Relaxed surfaces of Nd4CaS5F4 (P4/nmm)

Miller indices refer to the conventional cell with roughly a = 4.0 Å, c = 33.6 Å. A slab's termination, or an adsorbate's site, needn't be the most stable one. Unless it was free, the lattice is the bulk crystal's, which may come from another functional.

A (001) slab (2 Ca, 8 F, 8 Nd and 10 S atoms), relaxed in r2SCAN with the first 19 atoms held:
28
Lattice="3.9555 0 0 0 3.9555 0 0 0 46.5638" pbc="T T F"
S 0.989 0.989 12.537
S 2.967 2.967 14.601
Nd 0.989 0.989 15.451
F 2.967 0.989 17.03
F 0.989 2.967 17.03
Nd 2.967 2.967 18.608
S 0.989 0.989 19.459
S 2.967 2.967 21.521
Nd 0.989 0.989 22.372
F 2.967 0.989 23.95
F 0.989 2.967 23.95
Nd 2.967 2.967 25.529
S 0.989 0.989 26.379
S 2.967 2.967 28.442
Nd 0.989 0.989 29.293
F 2.967 0.989 30.867
F 0.989 2.967 30.867
Nd 2.967 2.967 32.463
S 0.989 0.989 33.22
S 2.967 2.967 7.606
Nd 0.989 0.989 8.54
F 2.967 0.989 10.116
F 0.989 2.967 10.116
Nd 2.967 2.967 11.687
S 2.967 2.967 35.762
Ca 0.989 0.989 35.936
Ca 2.967 2.967 38.614
S 0.989 0.989 38.772

A (113) slab (8 Ca, 32 F, 32 Nd and 40 S atoms), relaxed in r2SCAN with the first 46 atoms held:
112
Lattice="5.594 0 0 2.797 34.5946 0 0 0 26.7007" pbc="T T F"
Nd 2.797 0.13 11.447
S 5.594 11.332 11.365
F 4.195 29.202 11.508
F 6.992 29.202 11.508
Nd 5.594 23.68 11.569
S 2.797 24.505 11.775
S 2.797 13.775 11.976
Ca 5.594 13.964 12.023
Nd 5.594 3.192 12.213
F 1.398 8.711 12.151
F 4.195 8.711 12.151
S 5.594 26.507 12.276
S 2.797 4.017 12.419
F 4.195 21.814 12.544
F 6.992 21.814 12.544
Nd 2.797 27.332 12.482
Ca 2.797 16.561 12.672
S 5.594 16.749 12.719
S 5.594 6.019 12.92
Nd 2.797 6.844 13.126
F 1.398 1.322 13.187
F 4.195 1.322 13.187
Nd 5.594 30.394 13.248
S 2.797 19.192 13.33
Nd 5.594 19.926 13.514
S 2.797 31.22 13.454
Nd 5.594 9.919 13.895
S 5.594 33.221 13.954
S 2.797 10.654 14.079
F 4.195 28.524 14.222
F 6.992 28.524 14.222
Nd 2.797 34.046 14.161
Nd 2.797 23.002 14.283
S 5.594 23.827 14.489
S 5.594 13.096 14.689
Ca 2.797 13.285 14.736
Nd 2.797 2.514 14.926
F 1.398 8.032 14.865
F 4.195 8.032 14.865
S 2.797 25.829 14.989
S 5.594 3.339 15.133
Nd 5.594 26.654 15.196
F 4.195 21.135 15.258
F 6.992 21.135 15.258
Ca 5.594 15.882 15.386
S 2.797 16.071 15.433
S 2.797 32.543 7.895
F 1.404 2.61 7.977
F 4.19 2.61 7.977
Nd 5.594 31.896 8.128
S 2.797 11.94 8.465
S 5.594 34.544 8.645
Nd 5.594 0.956 8.735
Nd 5.594 11.45 8.726
S 5.594 25.182 8.906
F 4.327 29.908 8.862
F 6.861 29.908 8.862
Nd 2.797 24.454 9.108
S 5.594 14.402 9.181
Ca 2.797 14.573 9.339
Nd 2.797 3.774 9.427
F 1.248 9.41 9.375
F 4.346 9.41 9.375
S 2.797 27.193 9.611
S 5.594 4.721 9.781
Nd 5.594 28.023 9.769
S 2.797 17.414 9.883
F 4.068 22.552 9.9
F 7.12 22.552 9.9
Ca 5.594 17.242 9.998
S 2.797 6.717 10.244
Nd 5.594 7.451 10.393
Nd 2.797 30.999 10.421
F 1.39 1.975 10.57
F 4.204 1.975 10.57
S 5.594 19.855 10.665
Nd 2.797 20.622 10.815
Nd 2.797 10.293 10.937
S 5.594 31.905 10.863
S 2.797 33.849 11.299
S 2.797 5.261 15.594
F 1.396 0.645 15.927
F 4.198 0.645 15.927
Nd 5.594 6.336 15.893
Nd 2.797 29.679 15.94
S 5.594 18.474 15.957
S 5.594 30.517 16.192
Nd 2.797 19.408 16.322
Nd 2.797 9.331 16.574
Nd 5.594 33.197 16.634
S 5.594 9.966 16.78
F 4.076 27.799 16.866
F 7.112 27.799 16.866
Nd 5.594 22.325 16.996
S 2.797 32.647 16.985
S 2.797 23.125 17.181
Ca 5.594 12.596 17.39
Nd 5.594 2.068 17.473
F 1.545 7.297 17.531
F 4.049 7.297 17.531
S 2.797 12.41 17.544
Nd 2.797 25.868 17.647
F 4.336 20.418 17.925
F 6.852 20.418 17.925
S 5.594 25.161 17.877
S 2.797 2.453 18.014
Ca 2.797 15.265 18.06
Nd 2.797 5.389 18.24
S 5.594 15.448 18.233
S 5.594 4.704 18.477
Nd 5.594 18.379 18.607
S 2.797 17.909 18.904

A (101) slab (6 Ca, 24 F, 24 Nd and 30 S atoms), relaxed in r2SCAN with the first 30 atoms held:
84
Lattice="3.9555 0 0 0 33.7938 0 0 0 27.2025" pbc="T T F"
S 0.989 6.856 11.586
S 2.967 24.623 11.688
F 2.967 9.264 11.87
Nd 2.967 27.517 12.029
Nd 0.989 10.849 12.056
F 0.989 29.084 12.214
S 0.989 14.101 12.44
S 2.967 31.496 12.498
Nd 2.967 0.596 12.839
Ca 0.989 16.953 12.776
F 0.989 2.163 13.024
S 0.989 19.647 13.093
S 2.967 4.575 13.308
F 2.967 21.983 13.369
Nd 2.967 7.469 13.65
Nd 0.989 23.547 13.553
F 0.989 9.033 13.834
S 0.989 26.441 13.894
S 2.967 11.369 14.109
F 2.967 28.853 14.178
Ca 2.967 14.063 14.427
Nd 0.989 30.42 14.363
S 0.989 33.313 14.704
S 2.967 16.915 14.763
F 2.967 1.932 14.988
Nd 2.967 20.167 15.146
Nd 0.989 3.499 15.173
F 0.989 21.752 15.333
S 0.989 6.393 15.514
S 2.967 24.16 15.617
F 2.967 11.769 6.761
F 0.989 28.332 7.178
S 2.967 24.979 7.677
F 0.989 1.292 7.937
Nd 0.989 12.098 7.908
Nd 2.967 27.584 8.089
S 0.989 14.645 8.422
S 2.967 31.729 8.513
F 0.989 8.346 8.758
Nd 2.967 0.575 8.879
Ca 0.989 17.468 9.036
S 0.989 20.029 9.187
S 2.967 4.812 9.295
F 2.967 22.572 9.534
Nd 0.989 24.035 9.518
Nd 2.967 7.42 9.683
S 2.967 11.547 9.926
S 0.989 26.909 10.037
F 2.967 29.263 10.194
Nd 0.989 30.875 10.399
Ca 2.967 14.403 10.478
S 2.967 17.121 10.805
S 0.989 33.757 10.823
F 2.967 2.33 10.972
Nd 2.967 20.761 11.005
Nd 0.989 3.951 11.233
F 0.989 22.257 11.412
F 2.967 8.759 15.791
Nd 2.967 27.065 15.969
Nd 0.989 10.255 16.197
F 0.989 28.686 16.23
S 0.989 13.895 16.398
S 2.967 31.053 16.38
Ca 0.989 16.613 16.724
Nd 2.967 0.141 16.804
F 0.989 1.753 17.008
S 2.967 4.106 17.165
S 0.989 19.469 17.276
Nd 0.989 23.596 17.52
Nd 2.967 6.981 17.685
F 0.989 8.444 17.668
S 0.989 26.204 17.907
S 2.967 10.986 18.015
Ca 2.967 13.548 18.167
Nd 0.989 30.441 18.323
F 2.967 22.67 18.445
S 0.989 33.081 18.689
S 2.967 16.371 18.78
Nd 0.989 3.432 19.113
Nd 2.967 18.918 19.295
F 2.967 29.723 19.265
S 0.989 6.037 19.525
F 2.967 2.684 20.025
F 0.989 19.247 20.441

A (113) slab (8 Ca, 32 F, 32 Nd and 40 S atoms), relaxed in r2SCAN:
112
Lattice="5.594 0 0 2.797 34.5946 0 0 0 25.9927" pbc="T T F"
S 2.797 1.564 7.461
S 2.797 11.889 7.879
S 5.594 25.136 8.096
F 4.212 29.851 8.138
F 6.976 29.851 8.138
Nd 5.594 1.475 8.239
Nd 5.594 11.453 8.179
Nd 2.797 24.5 8.354
S 5.594 14.359 8.493
S 5.594 4.395 8.735
Ca 2.797 14.555 8.652
S 2.797 27.187 8.791
F 1.25 9.397 8.859
F 4.344 9.397 8.859
Nd 5.594 28.144 8.883
S 2.797 17.384 9.115
F 4.057 22.521 9.115
F 7.131 22.521 9.115
Nd 2.797 3.917 9.166
Ca 5.594 17.232 9.24
S 2.797 6.691 9.538
Nd 2.797 30.947 9.57
Nd 5.594 7.505 9.773
S 5.594 19.861 9.853
Nd 2.797 20.653 10.042
S 5.594 31.979 10.035
S 2.797 33.937 9.994
F 1.39 2.055 10.114
F 4.204 2.055 10.114
Nd 2.797 10.388 10.438
Nd 5.594 23.612 10.669
F 4.208 29.232 10.727
F 6.979 29.232 10.727
Nd 2.797 0.038 10.833
S 5.594 11.365 10.842
S 2.797 24.546 11.069
S 2.797 13.826 11.298
Ca 5.594 14.004 11.35
S 5.594 26.511 11.392
F 1.367 8.664 11.491
F 4.227 8.664 11.491
Nd 2.797 27.401 11.592
Nd 5.594 3.167 11.798
F 4.188 21.837 11.78
F 7 21.837 11.78
S 2.797 4.015 11.926
Ca 2.797 16.608 11.903
S 5.594 16.749 11.959
S 5.594 6.013 12.236
Nd 5.594 30.502 12.377
Nd 2.797 6.832 12.476
F 1.369 1.222 12.591
F 4.225 1.222 12.591
S 2.797 19.242 12.582
S 2.797 31.249 12.638
Nd 5.594 19.919 12.661
Nd 5.594 9.927 13.332
S 2.797 10.604 13.411
F 4.225 28.624 13.402
F 6.963 28.624 13.402
S 5.594 33.191 13.355
Nd 2.797 23.013 13.517
Nd 2.797 33.938 13.616
S 5.594 23.833 13.757
S 5.594 13.096 14.034
Ca 2.797 13.238 14.09
S 2.797 25.831 14.067
F 1.406 8.009 14.213
F 4.188 8.009 14.213
Nd 5.594 26.679 14.194
Nd 2.797 2.445 14.401
F 4.227 21.182 14.502
F 6.961 21.182 14.502
S 5.594 3.334 14.6
Ca 5.594 15.842 14.643
S 2.797 16.019 14.694
S 2.797 5.3 14.924
S 5.594 18.481 15.151
Nd 2.797 29.808 15.16
F 1.386 0.613 15.266
F 4.208 0.613 15.265
Nd 5.594 6.234 15.324
Nd 2.797 19.458 15.555
F 4.204 27.791 15.879
F 6.984 27.791 15.879
Nd 2.797 9.192 15.95
S 5.594 30.503 15.999
S 2.797 32.462 15.958
S 5.594 9.985 16.14
Nd 5.594 22.341 16.22
Nd 5.594 33.493 16.422
S 2.797 23.154 16.455
Ca 5.594 12.614 16.753
Nd 2.797 25.929 16.827
F 1.537 7.325 16.878
F 4.057 7.325 16.878
S 2.797 12.461 16.878
Nd 5.594 1.701 17.11
F 4.344 20.448 17.134
F 6.844 20.448 17.134
S 2.797 2.658 17.202
Ca 2.797 15.291 17.341
S 5.594 25.451 17.257
S 5.594 15.487 17.5
Nd 2.797 5.346 17.639
Nd 5.594 18.393 17.814
Nd 5.594 28.371 17.754
S 5.594 4.71 17.896
F 4.179 34.589 17.855
F 7.009 34.589 17.855
S 2.797 17.957 18.113
S 2.797 28.282 18.532

A (112) slab (8 Ca, 32 F, 32 Nd and 40 S atoms), relaxed in r2SCAN with the first 40 atoms held:
112
Lattice="5.594 0 0 0 34.0245 0 0 0 26.5557" pbc="T T F"
S 0 26.146 11.499
Nd 2.797 26.985 11.639
F 1.398 1.574 11.657
F 4.195 1.574 11.657
Nd 2.797 10.2 11.677
S 0 10.947 11.801
F 1.398 21.489 12.141
F 4.195 21.489 12.141
S 2.797 13.431 12.215
Ca 0 13.623 12.247
Nd 0 30.099 12.158
S 2.797 30.938 12.298
S 0 32.972 12.637
Ca 2.797 16.263 12.687
S 0 16.455 12.719
F 1.398 8.397 12.794
F 4.195 8.397 12.794
Nd 2.797 33.812 12.777
S 2.797 18.939 13.133
Nd 0 2.901 13.296
Nd 0 19.685 13.258
F 1.398 28.312 13.278
F 4.195 28.312 13.278
S 2.797 3.74 13.435
S 0 5.775 13.775
Nd 2.797 22.812 13.779
Nd 2.797 6.614 13.915
S 0 23.651 13.919
S 2.797 25.686 14.258
F 1.398 1.114 14.416
F 4.195 1.114 14.416
Nd 0 9.741 14.436
Nd 0 26.525 14.398
S 2.797 10.487 14.56
F 1.398 21.029 14.9
F 4.195 21.029 14.9
Nd 2.797 29.639 14.917
S 0 12.971 14.974
Ca 2.797 13.163 15.006
S 0 30.478 15.057
S 2.787 4.644 7.781
F 1.399 29.167 8.048
Nd 5.582 3.995 8.094
S 5.588 6.945 8.105
S 0.099 24.523 8.248
Nd 2.792 7.345 8.604
Nd 2.863 23.879 8.562
S 2.797 11.211 8.712
S 2.953 26.646 8.737
F 1.242 2.139 8.933
F 4.313 2.126 8.938
Nd 0.172 27.384 8.968
Nd 0 10.905 9.138
S 0.001 13.726 9.335
F 4.102 22.009 9.447
Ca 2.798 13.984 9.495
F 1.585 21.992 9.457
Nd 2.639 30.625 9.505
S 5.455 31.41 9.476
S 2.801 16.766 9.797
S 2.722 33.456 9.847
Nd 5.556 0.196 10.045
Ca 0.003 16.743 9.994
F 1.409 8.868 10.07
F 4.18 8.867 10.073
S 0.008 19.389 10.382
Nd 2.783 3.208 10.492
Nd 2.81 20.163 10.543
F 4.212 28.786 10.468
F 1.402 28.758 10.624
S 5.584 4.304 10.726
S 2.792 6.176 10.997
Nd 0.031 23.17 10.962
Nd 5.591 7.123 11.244
S 2.814 24.163 11.238
S 2.779 32.466 15.309
F 1.398 7.916 15.455
F 4.195 7.916 15.455
Ca 0.003 15.743 15.472
S 2.801 15.964 15.454
Nd 5.562 33.505 15.637
S 0.013 18.414 15.777
F 4.192 27.859 15.924
Nd 2.785 2.503 16.038
Nd 2.813 19.426 16.139
F 1.385 27.829 16.069
S 5.587 3.275 16.169
S 2.794 5.271 16.439
Nd 0.037 22.375 16.537
Nd 5.593 6.206 16.732
S 2.87 23.185 16.669
F 1.48 0.569 17.148
F 4.019 0.584 17.135
S 0.137 25.215 17.063
Nd 2.956 26.009 17.06
Nd 2.796 8.992 17.214
S 0 10.063 17.187
F 1.277 20.537 17.606
F 4.368 20.524 17.609
Nd 5.422 29.245 17.592
Ca 0.002 12.669 17.744
S 2.642 29.97 17.798
S 2.799 12.7 17.85
Nd 2.733 32.752 18.001
F 1.4 7.441 18.125
F 4.191 7.441 18.125
Ca 2.803 15.43 18.179
S 0.006 15.662 18.307
S 5.495 32.076 18.309
Nd 0.013 18.545 18.455
F 4.197 27.453 18.507
S 2.808 18.142 18.791

A (112) slab (8 Ca, 32 F, 32 Nd and 40 S atoms), relaxed in r2SCAN with the first 42 atoms held:
112
Lattice="5.594 0 0 0 34.0245 0 0 0 26.6913" pbc="T T F"
S 2.797 11.407 11.3
F 1.398 21.949 11.64
F 4.195 21.949 11.64
S 0 13.891 11.714
Ca 2.797 14.083 11.746
Nd 2.797 30.559 11.657
S 0 31.398 11.797
S 2.797 33.432 12.136
Ca 0 16.723 12.186
S 2.797 16.915 12.218
Nd 0 0.247 12.276
F 1.398 8.857 12.293
F 4.195 8.857 12.293
S 0 19.398 12.632
Nd 2.797 3.361 12.795
Nd 2.797 20.145 12.757
F 1.398 28.772 12.777
F 4.195 28.772 12.777
S 0 4.199 12.934
S 2.797 6.235 13.274
Nd 0 23.272 13.278
Nd 0 7.073 13.413
S 2.797 24.111 13.418
S 0 26.146 13.757
F 1.398 1.574 13.915
F 4.195 1.574 13.915
Nd 2.797 10.2 13.935
Nd 2.797 26.985 13.897
S 0 10.947 14.059
F 1.398 21.489 14.398
F 4.195 21.489 14.398
Nd 0 30.099 14.416
S 2.797 13.431 14.473
Ca 0 13.623 14.505
S 2.797 30.938 14.556
Ca 2.797 16.263 14.945
S 0 32.972 14.895
S 0 16.455 14.977
Nd 2.797 33.812 15.035
F 1.398 8.397 15.052
F 4.195 8.397 15.052
S 2.797 18.939 15.391
S 2.797 25.053 7.78
Nd 0 24.404 8.068
S 0 27.342 8.138
S 0 11.791 8.368
S 2.797 31.034 8.385
F 1.352 2.528 8.579
F 4.242 2.528 8.579
Nd 2.797 27.866 8.596
Nd 2.797 11.316 8.667
S 2.797 14.307 8.875
F 1.247 22.496 8.907
F 4.347 22.496 8.907
Ca 0 14.484 9.026
Nd 0 31.063 9.041
S 0 17.388 9.331
S 0 33.756 9.353
Nd 2.797 1.077 9.474
F 1.543 9.346 9.498
F 4.051 9.346 9.498
Ca 2.797 17.202 9.475
S 2.797 19.879 9.893
Nd 0 3.851 10.001
Nd 0 20.56 10.02
F 1.372 29.186 10.179
F 4.222 29.186 10.179
S 2.797 4.685 10.251
Nd 2.797 23.57 10.438
S 0 6.727 10.509
Nd 2.797 7.495 10.659
S 0 24.642 10.715
Nd 0 10.396 10.997
S 2.797 26.536 10.991
F 1.385 2.015 11.209
F 4.209 2.015 11.209
Nd 0 27.444 11.215
Nd 0 2.902 15.476
F 1.385 28.331 15.482
F 4.209 28.331 15.482
S 2.797 3.81 15.701
Nd 0 19.95 15.695
S 0 5.704 15.976
Nd 2.797 22.851 16.033
S 0 23.618 16.182
Nd 2.797 6.776 16.253
S 2.797 25.661 16.44
F 1.372 1.159 16.512
F 4.222 1.159 16.512
Nd 0 9.786 16.671
Nd 0 26.495 16.69
S 2.797 10.466 16.798
Ca 2.797 13.143 17.216
F 1.543 21 17.193
F 4.051 21 17.193
Nd 2.797 29.269 17.218
S 0 30.614 17.338
S 0 12.957 17.36
Ca 0 15.862 17.665
Nd 0 33.307 17.65
F 1.247 7.849 17.784
F 4.347 7.849 17.784
S 2.797 16.038 17.816
Nd 2.797 19.03 18.025
Nd 2.797 2.48 18.095
F 1.352 27.817 18.113
F 4.242 27.817 18.113
S 0 18.555 18.324
S 2.797 33.336 18.306
S 0 3.003 18.553
Nd 0 5.942 18.623
S 2.797 5.293 18.911

A (102) slab (6 Ca, 24 F, 24 Nd and 30 S atoms), relaxed in r2SCAN with the first 32 atoms held:
84
Lattice="3.9555 0 0 0 34.4813 0 0 0 28.0833" pbc="T T F"
F 0.989 1.78 11.948
Nd 0.989 10.519 11.976
Nd 2.967 20.332 12.257
F 2.967 29.071 12.285
S 2.967 4.144 12.505
F 0.989 21.885 12.623
Nd 0.989 30.608 12.647
S 0.989 13.707 12.727
Nd 2.967 6.98 13.174
S 2.967 24.245 13.18
S 0.989 33.443 13.316
Ca 0.989 16.501 13.386
F 0.989 8.512 13.535
Nd 2.967 27.081 13.848
F 2.967 1.326 13.873
S 0.989 19.141 14.009
S 2.967 10.802 14.075
Nd 0.989 2.862 14.235
F 0.989 28.618 14.21
F 2.967 21.431 14.548
Ca 2.967 13.442 14.697
S 2.967 30.982 14.768
S 0.989 5.698 14.904
Nd 0.989 22.964 14.91
S 2.967 16.237 15.356
Nd 2.967 33.817 15.436
F 2.967 8.059 15.46
S 0.989 25.8 15.578
F 0.989 0.872 15.798
Nd 0.989 9.612 15.826
Nd 2.967 19.425 16.107
F 2.967 28.164 16.135
F 2.967 12.039 6.835
F 2.967 31.586 7.591
Nd 0.989 12.228 8.012
S 2.967 4.937 8.546
F 0.989 8.539 8.452
Nd 0.989 31.909 8.748
S 0.989 14.713 8.801
Nd 2.967 7.453 9.234
S 2.967 25.069 9.244
F 0.989 28.785 9.242
S 0.989 34.421 9.42
Ca 0.989 17.433 9.74
S 2.967 11.507 9.965
Nd 2.967 27.591 9.976
F 2.967 2.321 10.159
Nd 0.989 3.761 10.321
S 0.989 19.915 10.309
Ca 2.967 14.244 10.809
S 2.967 31.567 10.765
F 2.967 22.389 10.867
Nd 0.989 23.805 10.978
S 0.989 6.667 11.065
Nd 2.967 0.305 11.451
F 2.967 9.049 11.541
S 2.967 16.899 11.477
S 0.989 26.717 11.756
S 2.967 3.227 16.328
F 0.989 20.895 16.542
S 0.989 13.045 16.606
Nd 0.989 29.639 16.633
S 2.967 23.277 17.019
Nd 2.967 6.138 17.105
F 0.989 7.555 17.217
Ca 0.989 15.7 17.275
S 0.989 32.858 17.319
S 2.967 10.028 17.775
Nd 2.967 26.183 17.762
F 0.989 27.623 17.924
Nd 0.989 2.352 18.107
S 0.989 18.436 18.118
Ca 2.967 12.51 18.344
S 2.967 30.004 18.663
F 2.967 1.158 18.841
S 0.989 4.874 18.84
Nd 0.989 22.491 18.849
S 2.967 15.23 19.283
Nd 2.967 32.516 19.335
S 0.989 25.007 19.538
F 2.967 21.404 19.631
Nd 2.967 17.716 20.071
F 0.989 32.839 20.492
F 0.989 17.905 21.249
